Relaxed structures from a DFT study of an adlayer of CH3 on Ru/Si-terminated CsCl-type RuSi(110)

They can include metastable forms and reference structures, such as a clean host or a free molecule. Learned potentials proposed many of the starting structures, and made any amorphous part.

A slab (C9H27Ru32Si32), relaxed in rev-vdW-DF2 with the first 32 atoms held:
100
Lattice="10.1525 0 0 -3.3842 9.5719 0 0 0 22.5" pbc="T T F"
Ru 0.846 1.196 6
Si 3.384 1.196 6
Ru 5.922 1.196 6
Si 8.46 1.196 6
Si 0 3.59 6
Ru 2.538 3.59 6
Si 5.076 3.59 6
Ru 7.614 3.59 6
Ru -0.846 5.982 6
Si 1.692 5.982 6
Ru 4.23 5.982 6
Si 6.768 5.982 6
Si -1.692 8.375 6
Ru 0.846 8.375 6
Si 3.384 8.375 6
Ru 5.922 8.375 6
Si 0 0 8.072
Ru 2.538 0 8.072
Si 5.076 0 8.072
Ru 7.614 0 8.072
Ru -0.846 2.393 8.072
Si 1.692 2.393 8.072
Ru 4.23 2.393 8.072
Si 6.768 2.393 8.072
Si -1.692 4.786 8.072
Ru 0.846 4.786 8.072
Si 3.384 4.786 8.072
Ru 5.922 4.786 8.072
Ru -2.538 7.179 8.072
Si 0 7.179 8.072
Ru 2.538 7.179 8.072
Si 5.076 7.179 8.072
Ru 5.949 1.213 9.998
Ru 7.62 3.561 10.036
Ru -0.834 5.961 10.02
Ru 0.845 8.372 9.963
Si 3.434 1.183 10.143
Ru 2.435 3.589 10.125
Si 5.108 3.615 10.114
Ru 5.938 8.315 10.119
Si 3.333 8.393 10.139
Ru 0.797 1.179 10.178
Si 8.462 1.224 10.177
Ru 4.155 5.96 10.189
Si 6.891 5.963 10.212
Si -1.621 8.36 10.205
Si -0.04 3.652 10.292
Si 1.624 6.022 10.259
Ru 7.533 0.01 12.037
Ru 4.31 2.418 11.984
Si 6.768 2.344 12.128
Ru 6.009 4.75 12.09
Si 5.199 7.113 12.117
Ru -2.391 7.189 12.149
Ru 2.374 7.369 12.115
Ru -0.63 9.552 12.069
Ru 9.237 2.41 12.248
Si 10.102 0.044 12.308
Si 1.603 2.426 12.335
Ru 0.85 4.843 12.308
Si 3.321 4.832 12.284
Si 5.152 0.195 12.867
Si -1.715 4.887 13.032
Si 0.03 7.225 13.023
C 4.247 7.692 13.722
H 3.168 7.346 13.907
H 2.608 0.618 13.993
C 2.263 1.692 14.006
C 4.332 4.641 13.964
H 5.456 4.838 13.984
H -2.685 7.664 14.021
C -3.085 8.737 14.023
H 4.242 8.797 13.959
C 9.142 2.131 14.418
H 3.12 2.225 14.433
H 4.229 3.651 14.426
C 1.267 4.775 14.459
H 4.771 7.254 14.591
H 6.16 8.663 14.631
H -2.333 9.269 14.606
H 9.464 1.14 14.747
H 1.434 1.722 14.73
H 3.954 5.375 14.69
C 5.369 0.477 14.775
H 8.116 2.264 14.782
H 1.818 3.877 14.754
H 1.858 5.645 14.768
H 5.989 1.373 14.935
H -0.372 2.882 14.896
C 7.931 4.899 14.909
C -0.028 7.499 14.934
H 0.334 4.796 15.027
H 7.197 4.095 15.074
H 7.434 5.853 15.141
H -0.457 8.482 15.176
H 4.416 0.624 15.303
H 2.495 9.204 15.262
H 0.98 7.473 15.37
H -0.633 6.744 15.451
H -1.42 4.745 15.644

A slab (C9H27Ru32Si32), relaxed in rev-vdW-DF2 with the first 32 atoms held:
100
Lattice="10.1525 0 0 -3.3842 9.5719 0 0 0 22.5" pbc="T T F"
Ru 0.846 1.196 6
Si 3.384 1.196 6
Ru 5.922 1.196 6
Si 8.46 1.196 6
Si 0 3.59 6
Ru 2.538 3.59 6
Si 5.076 3.59 6
Ru 7.614 3.59 6
Ru -0.846 5.982 6
Si 1.692 5.982 6
Ru 4.23 5.982 6
Si 6.768 5.982 6
Si -1.692 8.375 6
Ru 0.846 8.375 6
Si 3.384 8.375 6
Ru 5.922 8.375 6
Si 0 0 8.072
Ru 2.538 0 8.072
Si 5.076 0 8.072
Ru 7.614 0 8.072
Ru -0.846 2.393 8.072
Si 1.692 2.393 8.072
Ru 4.23 2.393 8.072
Si 6.768 2.393 8.072
Si -1.692 4.786 8.072
Ru 0.846 4.786 8.072
Si 3.384 4.786 8.072
Ru 5.922 4.786 8.072
Ru -2.538 7.179 8.072
Si 0 7.179 8.072
Ru 2.538 7.179 8.072
Si 5.076 7.179 8.072
Ru 5.903 1.171 10.009
Ru 7.62 3.594 9.987
Ru -0.831 6.024 10.048
Ru 0.864 1.179 10.125
Ru 2.522 3.612 10.132
Si 5.125 3.58 10.146
Ru 5.973 8.336 10.143
Ru 0.837 8.389 10.073
Si 3.347 8.36 10.128
Si 3.39 1.211 10.168
Si 8.397 1.179 10.166
Si -0.08 3.553 10.197
Si 6.839 5.93 10.235
Si 1.625 5.964 10.211
Ru 4.183 6.034 10.232
Si -1.692 8.358 10.223
Ru 4.098 9.496 12.043
Si 5.081 0.087 12.136
Ru 9.118 2.328 12.093
Ru 4.347 2.412 12.053
Ru 0.681 4.68 12.135
Ru 6.054 4.662 12.128
Ru 2.615 0.052 12.189
Si 3.273 4.85 12.18
Si -0.066 7.086 12.185
Si 5.25 7.109 12.241
Si 1.74 2.36 12.312
Ru -2.475 7.14 12.264
Ru 2.289 7.151 12.253
Si -3.267 9.555 12.389
Si 6.735 2.248 12.889
Si 8.378 4.63 13.012
C 4.249 4.364 13.815
H 5.331 4.734 13.948
C 1.417 3.271 14.035
C 4.479 7.635 13.955
H 3.948 8.62 14.032
C 9.716 0.723 14.098
H 9.274 1.76 14.059
H 4.272 3.288 14.11
H 0.977 4.322 14.06
C 1.492 7.055 14.308
C 2.913 0.242 14.356
H 3.807 6.906 14.412
C 7.564 7.237 14.438
H 8.942 0.14 14.602
H 0.709 2.706 14.64
H 2.348 3.37 14.599
H 0.42 7.093 14.556
H 5.362 7.714 14.601
H 0.447 0.8 14.746
H 2.862 1.279 14.71
H 3.746 4.879 14.655
H 0.504 9.421 14.671
C 6.497 2.008 14.798
H 1.882 6.132 14.765
H 6.886 6.466 14.823
H 1.947 7.931 14.793
H 7.212 8.212 14.788
C -1.566 4.464 14.928
H -1.604 7.073 14.891
H -1.241 9.226 14.866
H 5.696 1.273 14.97
H 8.898 3.446 15.196
H 7.408 1.634 15.289
H 6.214 2.941 15.308
H -0.797 5.155 15.307
H 7.656 4.673 15.472

A slab (C9H27Ru32Si32), relaxed in rev-vdW-DF2 with the first 32 atoms held:
100
Lattice="10.1525 0 0 -3.3842 9.5719 0 0 0 22.5" pbc="T T F"
Ru 0.846 1.196 6
Si 3.384 1.196 6
Ru 5.922 1.196 6
Si 8.46 1.196 6
Si 0 3.59 6
Ru 2.538 3.59 6
Si 5.076 3.59 6
Ru 7.614 3.59 6
Ru -0.846 5.982 6
Si 1.692 5.982 6
Ru 4.23 5.982 6
Si 6.768 5.982 6
Si -1.692 8.375 6
Ru 0.846 8.375 6
Si 3.384 8.375 6
Ru 5.922 8.375 6
Si 0 0 8.072
Ru 2.538 0 8.072
Si 5.076 0 8.072
Ru 7.614 0 8.072
Ru -0.846 2.393 8.072
Si 1.692 2.393 8.072
Ru 4.23 2.393 8.072
Si 6.768 2.393 8.072
Si -1.692 4.786 8.072
Ru 0.846 4.786 8.072
Si 3.384 4.786 8.072
Ru 5.922 4.786 8.072
Ru -2.538 7.179 8.072
Si 0 7.179 8.072
Ru 2.538 7.179 8.072
Si 5.076 7.179 8.072
Ru 5.918 1.136 10.02
Ru 7.599 3.607 9.983
Ru -0.841 6.017 10.038
Ru 0.861 1.162 10.146
Si 8.42 1.177 10.144
Ru 4.176 5.948 10.079
Ru 0.839 8.378 10.082
Ru 5.97 8.354 10.072
Si 3.4 1.198 10.174
Si -0.067 3.587 10.197
Ru 2.486 3.574 10.152
Si 5.127 3.594 10.157
Si 1.647 5.968 10.198
Si 3.407 8.338 10.218
Si -1.687 8.352 10.21
Si 6.764 5.951 10.255
Ru 4.365 2.393 12.045
Ru 9.096 2.406 12.049
Ru 0.689 4.744 12.135
Ru 4.236 9.556 12.113
Ru 2.626 0.05 12.197
Si 5.154 0.063 12.158
Ru 5.982 4.723 12.169
Si 3.345 4.907 12.197
Si -0.048 7.098 12.154
Ru 2.426 7.149 12.21
Ru -2.497 7.156 12.239
Si 1.737 2.357 12.284
Si -3.277 9.487 12.271
Si 6.732 2.326 12.87
Si 5.047 7.187 12.857
Si 8.373 4.646 12.998
C 4.235 4.228 13.811
C 9.373 0.619 13.861
H 9.27 1.731 13.979
C 1.402 3.164 14.036
H 5.31 4.559 14.024
H 8.36 0.214 14.12
H 4.226 3.135 14.052
H 1.032 4.236 14.091
C 2.867 0.337 14.35
C 1.911 7.077 14.356
C -2.204 7.298 14.392
H 3.517 1.188 14.602
H 0.651 2.591 14.584
H 2.318 3.165 14.634
H 3.678 4.713 14.63
H 0.861 6.853 14.591
H 10.008 0.311 14.711
H -1.165 7.141 14.698
H -2.482 8.296 14.737
H 1.9 0.503 14.844
C 6.528 2.041 14.782
C 4.95 7.323 14.786
H 2.135 8.058 14.798
H -0.059 9.005 14.772
H 5.853 1.184 14.937
C -1.561 4.459 14.913
H 2.514 6.312 14.863
H 7.324 6.558 14.892
H 4.047 7.869 15.075
H 8.932 3.444 15.154
H 5.813 7.852 15.193
H 7.474 1.815 15.293
H 6.09 2.91 15.294
H -0.812 5.16 15.31
H 4.92 6.342 15.282
H 7.653 4.627 15.46

A slab (C10H30Ru32Si32), relaxed in rev-vdW-DF2 with the first 32 atoms held:
104
Lattice="10.1525 0 0 -3.3842 9.5719 0 0 0 22.5" pbc="T T F"
Ru 0.846 1.196 6
Si 3.384 1.196 6
Ru 5.922 1.196 6
Si 8.46 1.196 6
Si 0 3.59 6
Ru 2.538 3.59 6
Si 5.076 3.59 6
Ru 7.614 3.59 6
Ru -0.846 5.982 6
Si 1.692 5.982 6
Ru 4.23 5.982 6
Si 6.768 5.982 6
Si -1.692 8.375 6
Ru 0.846 8.375 6
Si 3.384 8.375 6
Ru 5.922 8.375 6
Si 0 0 8.072
Ru 2.538 0 8.072
Si 5.076 0 8.072
Ru 7.614 0 8.072
Ru -0.846 2.393 8.072
Si 1.692 2.393 8.072
Ru 4.23 2.393 8.072
Si 6.768 2.393 8.072
Si -1.692 4.786 8.072
Ru 0.846 4.786 8.072
Si 3.384 4.786 8.072
Ru 5.922 4.786 8.072
Ru -2.538 7.179 8.072
Si 0 7.179 8.072
Ru 2.538 7.179 8.072
Si 5.076 7.179 8.072
Ru 5.907 1.145 10.024
Ru 7.613 3.61 9.991
Ru 4.207 5.895 10.033
Ru 5.944 8.357 10.003
Ru 0.87 1.204 10.082
Si 5.146 3.596 10.129
Ru -0.863 6.032 10.052
Ru 0.803 8.401 10.103
Si 3.453 8.385 10.115
Si 3.373 1.222 10.171
Si 8.471 1.235 10.193
Si -0.063 3.644 10.215
Si 1.656 6.015 10.199
Si 6.758 5.995 10.246
Si -1.741 8.413 10.232
Ru 2.382 3.642 10.271
Ru 4.374 2.396 12.018
Ru 2.713 7.205 12.011
Ru 9.229 2.516 12.123
Ru 6.024 4.694 12.128
Si -0.094 7.216 12.109
Ru 4.336 9.51 12.063
Ru 2.579 0.04 12.203
Si 5.051 0.08 12.22
Si 3.377 4.907 12.195
Ru 0.734 5.032 12.314
Ru 7.554 7.247 12.258
Si 1.725 2.333 12.353
Si 0.017 0.085 12.711
Si 6.805 2.319 12.793
Si 5.116 7.093 12.861
Si 8.396 4.81 13.037
C 4.278 4.17 13.768
C 2.537 8.891 13.788
H 2.527 7.777 13.925
H 4.219 3.064 13.975
H 5.37 4.447 13.96
H 3.576 9.219 14.05
C 1.532 2.92 14.212
C 0.966 5.888 14.333
C 2.953 0.091 14.359
H 9.241 1.702 14.421
C -2.425 7.357 14.422
C 9.695 0.697 14.496
H 0.503 3.097 14.53
H 2.113 3.8 14.472
H 2.036 5.999 14.546
H 3.585 0.948 14.634
H 3.791 4.626 14.644
H 0.484 6.832 14.621
H 1.922 9.23 14.632
C 6.524 2.118 14.715
H -1.375 7.297 14.711
H 0.058 8.752 14.723
H 1.929 2.081 14.796
C 4.821 6.969 14.791
H -2.817 8.29 14.83
H 8.902 0.053 14.894
H 2.007 0.169 14.9
H 5.634 1.508 14.897
H 7.191 6.545 14.899
C 8.375 4.555 14.96
H 0.571 5.108 14.986
H 3.766 6.802 15.044
H 0.345 0.767 15.242
H 7.366 1.656 15.247
H 6.334 3.086 15.186
H 8.772 3.567 15.233
H 5.395 6.15 15.241
H 5.137 7.881 15.314
H 7.353 4.614 15.354
H -1.197 5.312 15.494

A slab (C10H30Ru32Si32), relaxed in rev-vdW-DF2 with the first 32 atoms held:
104
Lattice="10.1525 0 0 -3.3842 9.5719 0 0 0 22.5" pbc="T T F"
Ru 0.846 1.196 6
Si 3.384 1.196 6
Ru 5.922 1.196 6
Si 8.46 1.196 6
Si 0 3.59 6
Ru 2.538 3.59 6
Si 5.076 3.59 6
Ru 7.614 3.59 6
Ru -0.846 5.982 6
Si 1.692 5.982 6
Ru 4.23 5.982 6
Si 6.768 5.982 6
Si -1.692 8.375 6
Ru 0.846 8.375 6
Si 3.384 8.375 6
Ru 5.922 8.375 6
Si 0 0 8.072
Ru 2.538 0 8.072
Si 5.076 0 8.072
Ru 7.614 0 8.072
Ru -0.846 2.393 8.072
Si 1.692 2.393 8.072
Ru 4.23 2.393 8.072
Si 6.768 2.393 8.072
Si -1.692 4.786 8.072
Ru 0.846 4.786 8.072
Si 3.384 4.786 8.072
Ru 5.922 4.786 8.072
Ru -2.538 7.179 8.072
Si 0 7.179 8.072
Ru 2.538 7.179 8.072
Si 5.076 7.179 8.072
Ru 5.896 1.183 9.961
Ru 7.624 3.612 9.958
Ru -0.83 6.029 10.034
Ru 0.889 1.182 10.147
Si 8.387 1.22 10.14
Si 5.132 3.545 10.144
Ru 2.582 3.591 10.143
Ru 0.842 8.353 10.059
Si 3.449 1.163 10.212
Si -0.056 3.601 10.155
Si 6.858 5.941 10.197
Si 1.666 6.007 10.205
Ru 4.175 6.068 10.218
Si -1.667 8.363 10.213
Si 3.317 8.416 10.208
Ru 5.951 8.384 10.199
Ru 9.122 2.455 12.019
Ru 7.394 0.141 12.054
Ru 4.404 2.321 12.09
Ru 0.748 4.734 12.069
Ru 6.049 4.681 12.065
Ru 2.61 0.005 12.22
Si 3.293 4.85 12.161
Ru -2.459 7.099 12.228
Si 5.267 7.068 12.228
Si -0.001 7.168 12.152
Si 1.804 2.326 12.261
Si -3.246 9.486 12.25
Ru 2.375 7.197 12.36
Si 6.787 2.439 12.89
Si 8.454 4.733 12.966
Si 5.06 0.055 13.076
C 9.273 0.609 13.735
C 4.192 4.225 13.753
H 8.196 0.287 13.879
H 9.232 1.736 13.867
H 4.227 3.106 13.941
H 5.251 4.593 13.933
C 1.406 3.01 14.031
C 4.478 7.331 13.963
H 3.507 7.863 14.017
H 0.842 3.966 14.074
C 1.528 6.612 14.328
C 2.406 0.188 14.382
C 7.468 7.205 14.395
H 1.524 5.529 14.467
H 5.162 8.009 14.482
H 0.76 2.299 14.553
H 2.305 3.142 14.641
H 3.651 4.604 14.641
H 4.412 6.42 14.564
H 0.535 6.986 14.617
H 1.367 0.304 14.695
H 9.724 0.299 14.698
H 7.071 8.166 14.729
H 2.957 1.052 14.766
C 6.711 2.579 14.819
H 6.803 6.416 14.767
C -1.299 4.65 14.869
H -1.706 7.088 14.87
H -0.598 8.856 14.865
H 2.247 7.018 15.046
C 1.862 9.558 15.004
H 6.867 3.613 15.125
H -0.445 5.302 15.089
H 5.726 2.294 15.187
H -1.029 3.63 15.166
H 7.451 1.959 15.347
H 2.925 9.515 15.287
H 1.366 8.681 15.422
H 4.801 0.844 15.516
H 8.038 4.983 15.52

A slab (C10H30Ru32Si32), relaxed in rev-vdW-DF2 with the first 32 atoms held:
104
Lattice="10.1525 0 0 -3.3842 9.5719 0 0 0 22.5" pbc="T T F"
Ru 0.846 1.196 6
Si 3.384 1.196 6
Ru 5.922 1.196 6
Si 8.46 1.196 6
Si 0 3.59 6
Ru 2.538 3.59 6
Si 5.076 3.59 6
Ru 7.614 3.59 6
Ru -0.846 5.982 6
Si 1.692 5.982 6
Ru 4.23 5.982 6
Si 6.768 5.982 6
Si -1.692 8.375 6
Ru 0.846 8.375 6
Si 3.384 8.375 6
Ru 5.922 8.375 6
Si 0 0 8.072
Ru 2.538 0 8.072
Si 5.076 0 8.072
Ru 7.614 0 8.072
Ru -0.846 2.393 8.072
Si 1.692 2.393 8.072
Ru 4.23 2.393 8.072
Si 6.768 2.393 8.072
Si -1.692 4.786 8.072
Ru 0.846 4.786 8.072
Si 3.384 4.786 8.072
Ru 5.922 4.786 8.072
Ru -2.538 7.179 8.072
Si 0 7.179 8.072
Ru 2.538 7.179 8.072
Si 5.076 7.179 8.072
Ru 5.907 1.145 10.024
Ru 7.613 3.609 9.991
Ru 4.207 5.894 10.032
Ru 5.944 8.357 10.003
Ru 0.87 1.203 10.082
Si 5.145 3.595 10.129
Ru -0.864 6.032 10.052
Ru 0.802 8.401 10.103
Si 3.453 8.385 10.116
Si 3.373 1.221 10.171
Si 8.471 1.234 10.194
Si -0.064 3.644 10.216
Si 1.656 6.015 10.199
Si 6.757 5.994 10.246
Si -1.741 8.412 10.232
Ru 2.381 3.642 10.273
Ru 4.374 2.394 12.018
Ru 2.713 7.205 12.011
Ru 9.227 2.516 12.123
Ru 6.023 4.693 12.127
Si -0.096 7.216 12.109
Ru 4.336 9.51 12.064
Ru 2.579 0.04 12.203
Si 5.051 0.078 12.221
Si 3.378 4.907 12.194
Ru 0.733 5.032 12.314
Ru 7.553 7.246 12.257
Si 1.724 2.332 12.351
Si 0.017 0.086 12.714
Si 6.803 2.317 12.793
Si 5.116 7.092 12.862
Si 8.396 4.813 13.036
C 4.279 4.171 13.768
C 2.538 8.89 13.789
H 2.531 7.776 13.926
H 4.219 3.065 13.975
H 5.371 4.447 13.959
H 3.576 9.22 14.05
C 1.53 2.923 14.208
C 0.965 5.888 14.334
C 2.953 0.091 14.36
H 9.245 1.703 14.425
C -2.422 7.359 14.421
C 9.696 0.698 14.501
H 0.503 3.101 14.527
H 2.111 3.802 14.467
H 2.036 5.996 14.546
H 3.588 0.948 14.634
H 3.792 4.628 14.645
H 0.486 6.833 14.623
H 1.923 9.228 14.634
C 6.524 2.118 14.716
H -1.372 7.294 14.709
H 0.058 8.752 14.724
H 1.928 2.085 14.795
C 4.823 6.969 14.791
H -2.809 8.295 14.826
H 8.902 0.054 14.897
H 2.009 0.172 14.901
H 5.635 1.505 14.899
H 7.191 6.55 14.901
C 8.372 4.557 14.958
H 0.569 5.108 14.987
H 3.769 6.803 15.046
H 0.346 0.765 15.247
H 7.367 1.659 15.248
H 6.33 3.085 15.187
H 8.768 3.568 15.231
H 5.397 6.149 15.242
H 5.141 7.88 15.313
H 7.35 4.616 15.351
H -1.2 5.313 15.494

A slab (C10H30Ru32Si32), relaxed in rev-vdW-DF2 with the first 32 atoms held:
104
Lattice="10.1525 0 0 -3.3842 9.5719 0 0 0 22.5" pbc="T T F"
Ru 0.846 1.196 6
Si 3.384 1.196 6
Ru 5.922 1.196 6
Si 8.46 1.196 6
Si 0 3.59 6
Ru 2.538 3.59 6
Si 5.076 3.59 6
Ru 7.614 3.59 6
Ru -0.846 5.982 6
Si 1.692 5.982 6
Ru 4.23 5.982 6
Si 6.768 5.982 6
Si -1.692 8.375 6
Ru 0.846 8.375 6
Si 3.384 8.375 6
Ru 5.922 8.375 6
Si 0 0 8.072
Ru 2.538 0 8.072
Si 5.076 0 8.072
Ru 7.614 0 8.072
Ru -0.846 2.393 8.072
Si 1.692 2.393 8.072
Ru 4.23 2.393 8.072
Si 6.768 2.393 8.072
Si -1.692 4.786 8.072
Ru 0.846 4.786 8.072
Si 3.384 4.786 8.072
Ru 5.922 4.786 8.072
Ru -2.538 7.179 8.072
Si 0 7.179 8.072
Ru 2.538 7.179 8.072
Si 5.076 7.179 8.072
Ru 5.96 1.21 9.979
Ru 7.623 3.636 10.045
Ru 0.813 8.373 9.971
Si 3.433 1.143 10.149
Ru 0.887 1.225 10.056
Ru -0.858 5.978 10.055
Ru 5.932 8.336 10.072
Si 3.34 8.406 10.15
Si 8.445 1.183 10.195
Si 5.149 3.542 10.203
Si -0.019 3.606 10.164
Ru 2.493 3.666 10.214
Si 1.633 6.023 10.189
Ru 4.251 5.973 10.199
Si 6.775 5.985 10.212
Si -1.668 8.381 10.227
Ru 2.331 7.313 12.042
Ru 7.521 0.008 12.096
Ru 4.35 2.264 12.062
Ru -0.828 2.362 12.094
Si 8.416 4.865 12.09
Ru -0.751 9.526 12.121
Si 1.644 2.323 12.162
Si 3.543 4.67 12.215
Ru 5.971 4.684 12.235
Ru -2.537 7.221 12.232
Ru 0.662 4.787 12.294
Si 5.171 7.118 12.267
Si 10.102 0.011 12.743
Si 5.059 0.008 12.864
Si 6.771 2.295 12.946
Si -0.022 7.186 13.032
C 2.458 1.798 13.843
C 4.191 7.789 13.799
C 2.667 4.888 13.914
H 4.158 8.921 13.95
H 2.531 0.682 14.023
H -0.704 2.845 13.991
C -0.332 3.912 14.039
H 1.613 5.265 13.971
H 3.127 7.469 13.957
H 3.484 2.192 14.056
C 5.619 4.712 14.389
C 7.531 7.068 14.398
H 2.71 3.982 14.526
H -1.165 4.455 14.509
H 3.209 5.667 14.457
C 10.023 0.29 14.677
H 1.821 2.137 14.677
H 4.977 3.884 14.716
H 5.155 5.64 14.731
H 7.953 6.121 14.747
H 4.705 7.478 14.726
C 4.957 0.1 14.8
H 0.484 3.844 14.776
H 6.502 7.106 14.756
H 9.66 1.289 14.933
C 7.099 2.2 14.862
H 6.582 4.622 14.898
H -2.071 7.881 14.866
C 0.245 6.97 14.953
H 4.99 1.137 15.137
H 7.432 1.192 15.138
H 5.958 9.142 15.147
H 0.626 9.257 15.148
H 0.846 0.15 15.159
H 7.882 2.906 15.16
H 1.316 7.045 15.185
H -0.098 5.983 15.283
H 2.379 9.132 15.319
H 6.224 2.446 15.471
H -0.277 7.7 15.582

A slab (C11H33Ru32Si32), relaxed in rev-vdW-DF2 with the first 32 atoms held:
108
Lattice="10.1525 0 0 -3.3842 9.5719 0 0 0 22.5" pbc="T T F"
Ru 0.846 1.196 6
Si 3.384 1.196 6
Ru 5.922 1.196 6
Si 8.46 1.196 6
Si 0 3.59 6
Ru 2.538 3.59 6
Si 5.076 3.59 6
Ru 7.614 3.59 6
Ru -0.846 5.982 6
Si 1.692 5.982 6
Ru 4.23 5.982 6
Si 6.768 5.982 6
Si -1.692 8.375 6
Ru 0.846 8.375 6
Si 3.384 8.375 6
Ru 5.922 8.375 6
Si 0 0 8.072
Ru 2.538 0 8.072
Si 5.076 0 8.072
Ru 7.614 0 8.072
Ru -0.846 2.393 8.072
Si 1.692 2.393 8.072
Ru 4.23 2.393 8.072
Si 6.768 2.393 8.072
Si -1.692 4.786 8.072
Ru 0.846 4.786 8.072
Si 3.384 4.786 8.072
Ru 5.922 4.786 8.072
Ru -2.538 7.179 8.072
Si 0 7.179 8.072
Ru 2.538 7.179 8.072
Si 5.076 7.179 8.072
Ru 2.504 3.628 10.009
Ru 4.22 6.063 10.018
Ru 0.885 8.339 10.009
Ru 0.822 1.169 10.057
Ru 7.583 3.551 10.132
Ru -0.882 5.937 10.065
Si -1.659 8.311 10.142
Ru 6.031 8.337 10.149
Si 3.355 1.159 10.158
Ru 5.929 1.18 10.167
Si 8.468 1.222 10.17
Si 4.976 3.545 10.183
Si 0.071 3.602 10.239
Si 6.739 5.956 10.219
Si 3.347 8.362 10.193
Si 1.699 5.98 10.281
Ru -0.715 9.322 12.025
Si -0.049 0.173 12.137
Ru 3.938 2.388 12.076
Si -1.634 4.791 12.098
Ru 5.646 4.76 12.06
Si 5.067 7.127 12.118
Ru 4.303 9.543 12.128
Ru -0.803 2.436 12.193
Si 6.885 2.382 12.283
Ru 0.833 4.86 12.312
Ru 2.592 7.172 12.251
Ru 7.597 6.959 12.4
Si 1.726 9.522 12.465
Si 1.643 2.537 12.98
Si 3.267 4.706 13.013
Si 0.168 7.208 13.108
C -2.4 9.06 13.564
H 5.596 4.19 13.84
H -1.38 9.554 13.754
C 6.376 3.365 13.865
H -2.275 8.004 13.932
C 4.907 0.716 14.221
H 4.435 1.718 14.15
C 4.857 9.186 14.223
H 7.242 3.82 14.33
C 8.954 2.438 14.356
C 2.814 7.27 14.404
H -2.944 9.434 14.444
C 0.469 4.838 14.465
H 6.132 5.886 14.547
C 7.143 6.29 14.496
H 5.234 8.185 14.464
H 8.978 0.326 14.566
H 8.032 1.913 14.595
H 5.904 2.728 14.612
H -0.566 5.111 14.67
H 3.85 7.092 14.678
H 4.232 0.111 14.829
H 5.857 0.845 14.756
H 8.873 3.445 14.753
H 2.524 8.246 14.79
H 3.953 9.359 14.811
H -0.393 1.949 14.899
C 1.906 2.043 14.865
H 0.603 3.839 14.852
C 3.648 4.546 14.918
H 7.838 5.53 14.866
H 2.219 6.518 14.902
H 2.852 1.515 14.986
H 1.103 5.502 15.044
C -0.136 7.567 15.013
H 4.021 3.542 15.145
H 4.426 5.261 15.221
H 7.175 7.127 15.209
H -0.611 8.543 15.161
H 1.135 1.387 15.28
H 1.952 2.907 15.531
H -0.802 6.83 15.469
H 2.788 4.725 15.571
H 0.78 7.569 15.611

A slab (C11H33Ru32Si32), relaxed in rev-vdW-DF2 with the first 32 atoms held:
108
Lattice="10.1525 0 0 -3.3842 9.5719 0 0 0 22.5" pbc="T T F"
Ru 0.846 1.196 6
Si 3.384 1.196 6
Ru 5.922 1.196 6
Si 8.46 1.196 6
Si 0 3.59 6
Ru 2.538 3.59 6
Si 5.076 3.59 6
Ru 7.614 3.59 6
Ru -0.846 5.982 6
Si 1.692 5.982 6
Ru 4.23 5.982 6
Si 6.768 5.982 6
Si -1.692 8.375 6
Ru 0.846 8.375 6
Si 3.384 8.375 6
Ru 5.922 8.375 6
Si 0 0 8.072
Ru 2.538 0 8.072
Si 5.076 0 8.072
Ru 7.614 0 8.072
Ru -0.846 2.393 8.072
Si 1.692 2.393 8.072
Ru 4.23 2.393 8.072
Si 6.768 2.393 8.072
Si -1.692 4.786 8.072
Ru 0.846 4.786 8.072
Si 3.384 4.786 8.072
Ru 5.922 4.786 8.072
Ru -2.538 7.179 8.072
Si 0 7.179 8.072
Ru 2.538 7.179 8.072
Si 5.076 7.179 8.072
Ru 2.532 3.548 9.989
Ru 4.192 6.011 9.956
Ru 0.879 8.332 10.03
Ru 5.908 8.4 10.026
Ru 0.836 1.16 10.058
Ru 5.984 1.216 10.074
Ru -0.897 5.971 10.142
Si 6.738 6.048 10.149
Si 3.398 1.19 10.216
Si 8.451 1.192 10.194
Si 0.079 3.567 10.192
Si 5.024 3.647 10.188
Ru 7.548 3.614 10.21
Si 1.735 5.959 10.232
Si -1.648 8.383 10.17
Si 3.375 8.34 10.261
Ru 5.65 5.118 12.034
Si 10.039 0.035 12.056
Ru 4.173 2.485 12.087
Si -1.539 4.661 12.111
Ru 0.962 4.718 12.143
Ru -0.659 9.426 12.142
Ru -0.751 2.379 12.181
Ru -2.594 7.416 12.193
Ru 4.223 9.526 12.234
Si 6.816 2.246 12.261
Ru 2.671 7.06 12.284
Si 0.195 7.081 12.662
Si 1.747 2.392 12.94
Si 1.686 9.346 12.904
Si 3.367 4.678 13.025
Si 5.171 7.355 13.095
C 7.53 5.307 13.526
H 6.426 5.024 13.684
H 7.562 6.381 13.836
H 4.758 2.575 13.861
C 5.901 2.608 13.891
C -2.079 8.786 13.874
H -1.167 9.502 13.927
C 9.12 2.813 14.314
H -2.867 9.429 14.29
C 7.839 0.112 14.406
H 6.077 3.551 14.402
H 7.943 4.836 14.434
C 2.637 6.985 14.443
C -0.127 6.476 14.511
H 6.094 1.802 14.599
H 8.075 2.972 14.591
H -0.46 3.684 14.649
H 0.285 5.456 14.63
H 7.547 1.11 14.711
H -1.809 8.079 14.665
C 4.635 0.101 14.788
H 4.094 1.046 14.83
H 2.021 6.172 14.787
H 5.485 9.565 14.751
H -0.679 1.946 14.868
C 1.736 2.178 14.867
H -1.156 6.426 14.854
H 3.616 6.811 14.859
H 2.268 7.901 14.89
H 3.84 8.959 14.934
C 3.608 4.434 14.955
C 5.668 7.175 15.011
H 0.549 8.909 15.141
H 1.068 1.374 15.188
H 3.927 3.423 15.208
H 0.411 7.101 15.226
H 6.56 7.769 15.228
H 2.723 1.954 15.277
H 4.381 5.109 15.331
H 5.917 6.136 15.254
H 1.38 3.092 15.354
H 5.464 0.154 15.507
H 2.705 4.63 15.543
H 4.927 7.505 15.745
